Relaxed structures: In0.375Ga0.625As/Al0.5Ga0.5As on GaAs(001)

Each layer is strained to the substrate's lattice, and an alloy is one quasirandom cell.

A superlattice of the two layers (Al12As48Ga27In9), relaxed in r2SCAN:
96
Lattice="7.9917 0 0 0 7.9917 0 0 0 34.9148" pbc="T T T"
Ga 3.998 4.032 0.705
Ga 7.99 4.044 0.702
Ga 3.998 7.946 0.721
In -0.001 7.964 0.767
As 2 4.085 2.117
As 5.992 4.083 2.119
As 2.118 7.896 2.25
As 5.876 7.897 2.252
In 2.043 2.036 3.708
In 5.95 2.036 3.711
Ga 2.038 5.947 3.697
Ga 5.955 5.946 3.697
As 0 5.982 5.062
As 3.996 5.884 5.191
As 0.001 1.984 5.258
As 3.996 2.102 5.387
In 0 4.036 6.796
Ga 3.996 4.04 6.809
In 0 7.928 6.803
In 3.996 7.942 6.805
As 2.1 4.017 8.331
As 5.892 4.017 8.331
As 1.999 7.983 8.451
As 5.992 7.983 8.451
Ga 2.035 2.04 9.795
Ga 5.957 2.04 9.795
Ga 2.035 5.963 9.795
Ga 5.956 5.963 9.795
As 0 5.892 11.124
As 0 2.118 11.165
As 3.996 5.99 11.248
As 3.996 2.001 11.29
In 0 7.976 12.647
Ga 0 4.036 12.672
Ga 3.996 4.025 12.692
Ga 3.996 7.96 12.693
As 1.994 4.082 14.098
As 5.998 4.083 14.097
As 2.08 7.905 14.181
As 5.911 7.904 14.18
Ga 2.012 5.971 15.65
In 2.012 2.021 15.669
In 5.979 2.021 15.666
Ga 5.979 5.971 15.65
As 0 5.994 17.077
As 3.995 5.969 17.109
As 3.997 2.013 17.307
As 7.989 1.999 17.277
Ga -0.001 4.045 18.587
Ga 3.995 4.041 18.627
Al 0.001 7.947 18.582
Ga 3.997 7.941 18.592
As 1.988 4.022 20.025
As 6.002 4.02 20.024
As 1.994 7.96 20.009
As 5.999 7.961 20.008
Al 1.996 1.993 21.403
Al 5.995 1.992 21.407
Al 1.995 5.994 21.454
Ga 5.994 5.993 21.457
As 0 1.994 22.83
As 3.995 1.993 22.827
As 0.001 5.995 22.869
As 3.993 5.996 22.864
Al 3.997 0.006 24.268
Al 7.991 0.006 24.265
Al 0 3.988 24.259
Ga 3.997 3.989 24.264
As 1.996 0.004 25.677
As 5.996 0.003 25.677
As 1.995 3.989 25.679
As 5.996 3.99 25.679
Al 1.995 1.995 27.096
Ga 5.994 1.996 27.099
Ga 1.996 5.993 27.093
Ga 5.995 5.993 27.094
As 0.001 1.995 28.513
As 3.993 1.989 28.501
As 0 5.996 28.521
As 3.996 6.002 28.508
Ga 3.999 0.005 29.936
Al 7.991 0.006 29.937
Ga 3.998 3.991 29.898
Ga 7.99 3.99 29.931
As 2.019 3.982 31.329
As 5.974 3.979 31.33
As 1.997 0.015 31.358
As 5.996 0.015 31.359
Al 2.014 5.982 32.725
Ga 5.977 5.98 32.73
Al 2.016 2.012 32.785
Al 5.975 2.01 32.79
As 0.003 5.925 34.089
As 3.995 1.991 34.244
As 0 2.084 34.166
As 3.994 5.993 34.161
